Relaxed structures: I4/mmm In(101) on Pca21 CoAsS(010)

10 cells of In(101) on 3 of CoAsS(010), with [1-3-1] along [100]; the film is strained by +0.0% and −3.4% in the plane and +2.9% along its normal. The learned potential PET-MAD placed the film on the substrate, for up to three pairs of terminations. DFT then relaxed up to 6 Å on each side of the interface, with the rest of the substrate held and the rest of the film rigid, and the same atoms of each slab alone.

The interface (As48Co48In50S48), relaxed in r2SCAN+rVV10:
194
Lattice="0 5.544 0 -16.6157 0 0 0 0 48" pbc="T T F"
S -15.873 3.475 6.949
S -10.334 3.475 6.949
S -4.796 3.475 6.949
S -13.103 4.838 6.948
S -7.565 4.838 6.948
S -2.026 4.838 6.948
Co -13.879 2.874 7.627
Co -8.341 2.874 7.627
Co -2.802 2.874 7.627
Co -11.109 5.437 7.627
Co -5.57 5.437 7.627
Co -0.032 5.437 7.627
As -14.513 0.671 8.137
As -8.975 0.671 8.137
As -3.436 0.671 8.137
As -11.746 2.096 8.137
As -6.207 2.096 8.137
As -0.669 2.096 8.137
As -14.516 3.445 9.699
As -8.977 3.445 9.699
As -3.439 3.445 9.699
As -11.747 4.868 9.7
As -6.209 4.868 9.7
As -0.67 4.868 9.7
Co -13.851 0.044 10.399
Co -8.312 0.044 10.399
Co -2.774 0.044 10.399
Co -11.083 2.726 10.399
Co -5.544 2.726 10.399
Co -0.006 2.726 10.399
S -15.939 0.662 10.99
S -10.4 0.662 10.99
S -4.862 0.662 10.99
S -13.169 2.109 10.991
S -7.631 2.109 10.991
S -2.092 2.109 10.991
S -15.95 3.426 12.441
S -10.411 3.426 12.441
S -4.873 3.426 12.441
S -13.181 4.89 12.441
S -7.642 4.89 12.441
S -2.103 4.89 12.441
Co -13.843 2.801 13.052
Co -8.305 2.801 13.052
Co -2.766 2.801 13.052
Co -16.613 5.515 13.052
Co -11.074 5.515 13.052
Co -5.536 5.515 13.052
As -14.497 0.664 13.77
As -8.958 0.664 13.77
As -3.42 0.664 13.77
As -11.727 2.108 13.77
As -6.189 2.108 13.77
As -0.65 2.108 13.77
As -14.497 3.436 15.215
As -8.958 3.436 15.215
As -3.42 3.436 15.215
As -11.727 4.88 15.215
As -6.189 4.88 15.215
As -0.65 4.88 15.215
Co -13.843 0.029 15.933
Co -8.305 0.029 15.933
Co -2.766 0.029 15.933
Co -16.613 2.743 15.933
Co -11.074 2.743 15.933
Co -5.536 2.743 15.933
S -15.95 0.654 16.544
S -10.411 0.654 16.544
S -4.873 0.654 16.544
S -13.181 2.118 16.544
S -7.642 2.118 16.544
S -2.103 2.118 16.544
S -15.95 3.426 17.991
S -10.411 3.426 17.991
S -4.873 3.426 17.991
S -13.181 4.89 17.991
S -7.642 4.89 17.991
S -2.103 4.89 17.991
Co -13.843 2.801 18.602
Co -8.305 2.801 18.602
Co -2.766 2.801 18.602
Co -16.613 5.515 18.602
Co -11.074 5.515 18.602
Co -5.536 5.515 18.602
As -14.497 0.664 19.32
As -8.958 0.664 19.32
As -3.42 0.664 19.32
As -11.727 2.108 19.32
As -6.189 2.108 19.32
As -0.65 2.108 19.32
As -14.497 3.436 20.765
As -8.958 3.436 20.765
As -3.42 3.436 20.765
As -11.727 4.88 20.765
As -6.189 4.88 20.765
As -0.65 4.88 20.765
Co -13.843 0.029 21.483
Co -8.305 0.029 21.483
Co -2.766 0.029 21.483
Co -16.613 2.743 21.483
Co -11.074 2.743 21.483
Co -5.536 2.743 21.483
S -15.95 0.654 22.094
S -10.411 0.654 22.094
S -4.873 0.654 22.094
S -13.181 2.118 22.094
S -7.642 2.118 22.094
S -2.103 2.118 22.094
S -15.943 3.431 23.537
S -10.405 3.43 23.541
S -4.87 3.428 23.542
S -13.174 4.889 23.541
S -7.636 4.89 23.542
S -2.098 4.89 23.544
Co -13.846 2.811 24.14
Co -8.309 2.809 24.153
Co -2.769 2.813 24.162
Co -11.079 5.511 24.151
Co -5.538 5.507 24.156
Co 0 5.508 24.158
As -14.501 0.678 24.838
As -8.969 0.676 24.838
As -3.431 0.676 24.839
As -11.736 2.102 24.837
As -6.198 2.099 24.846
As -0.649 2.102 24.839
As -14.48 3.467 26.358
As -8.963 3.467 26.39
As -3.427 3.485 26.388
As -6.194 4.848 26.383
As -0.658 4.847 26.387
As -11.73 4.864 26.398
Co -13.843 0.079 26.983
Co -8.292 0.071 26.969
Co -2.765 0.096 26.968
Co -16.587 2.707 26.975
Co -11.08 2.709 26.971
Co -5.53 2.71 26.989
S -15.866 0.703 27.569
S -10.308 0.729 27.566
S -4.786 0.722 27.563
S -13.099 2.075 27.581
S -7.553 2.061 27.563
S -1.99 2.091 27.553
In -15.373 3.054 29.423
In -10.701 3.427 29.429
In -7.668 4.953 29.445
In -5.006 3.17 29.585
In -13.405 5.3 29.609
In -3.307 0.177 29.865
In -1.833 2.953 30.112
In -0.191 0.218 30.192
In -7.949 2.186 30.38
In -10.616 0.622 30.457
In -13.304 2.232 31.586
In -5.104 4.921 32.319
In -8.314 4.854 32.684
In -14.917 5.135 32.688
In -3.372 2.208 32.761
In -16.447 2.368 32.835
In -11.844 4.747 32.917
In -1.778 5.042 32.948
In -6.507 2.116 32.991
In -10.061 2.154 33.038
In -14.965 1.369 35.607
In -11.642 1.369 35.607
In -8.319 1.369 35.607
In -4.996 1.369 35.607
In -1.673 1.369 35.607
In -13.304 4.141 35.607
In -9.98 4.141 35.607
In -6.657 4.141 35.607
In -3.334 4.141 35.607
In -0.011 4.141 35.607
In -13.327 0.45 38.334
In -10.004 0.45 38.334
In -6.681 0.45 38.334
In -3.357 0.45 38.334
In -0.034 0.45 38.334
In -14.989 3.222 38.334
In -11.665 3.222 38.334
In -8.342 3.222 38.334
In -5.019 3.222 38.334
In -1.696 3.222 38.334
In -13.349 2.323 41.089
In -10.026 2.323 41.089
In -6.703 2.323 41.089
In -3.38 2.323 41.089
In -0.056 2.323 41.089
In -15.011 5.095 41.089
In -11.687 5.095 41.089
In -8.364 5.095 41.089
In -5.041 5.095 41.089
In -1.718 5.095 41.089

The strained slab of I4/mmm In(101) alone (In50), relaxed in r2SCAN+rVV10:
50
Lattice="0 5.544 0 -16.6157 0 0 0 0 24" pbc="T T F"
In -13.361 0.31 6.47
In -10.038 0.31 6.47
In -6.715 0.31 6.47
In -3.392 0.31 6.47
In -0.069 0.31 6.47
In -15.023 3.082 6.47
In -11.7 3.082 6.47
In -8.376 3.082 6.47
In -5.053 3.082 6.47
In -1.73 3.082 6.47
In -13.371 2.189 9.228
In -10.048 2.189 9.228
In -6.725 2.189 9.228
In -3.402 2.189 9.228
In -0.079 2.189 9.228
In -15.033 4.961 9.228
In -11.71 4.961 9.228
In -8.386 4.961 9.228
In -5.063 4.961 9.228
In -1.74 4.961 9.228
In -15.046 1.287 11.982
In -11.723 1.287 11.982
In -8.4 1.287 11.982
In -5.077 1.287 11.982
In -1.754 1.287 11.982
In -13.385 4.059 11.982
In -10.062 4.059 11.982
In -6.739 4.059 11.982
In -3.415 4.059 11.982
In -0.092 4.059 11.982
In -13.408 0.369 14.71
In -10.085 0.369 14.71
In -6.762 0.369 14.71
In -3.439 0.369 14.71
In -0.116 0.369 14.71
In -15.07 3.141 14.71
In -11.746 3.141 14.71
In -8.423 3.141 14.71
In -5.1 3.141 14.71
In -1.777 3.141 14.71
In -13.43 2.241 17.465
In -10.107 2.241 17.465
In -6.784 2.241 17.465
In -3.461 2.241 17.465
In -0.138 2.241 17.465
In -15.092 5.013 17.465
In -11.769 5.013 17.465
In -8.445 5.013 17.465
In -5.122 5.013 17.465
In -1.799 5.013 17.465
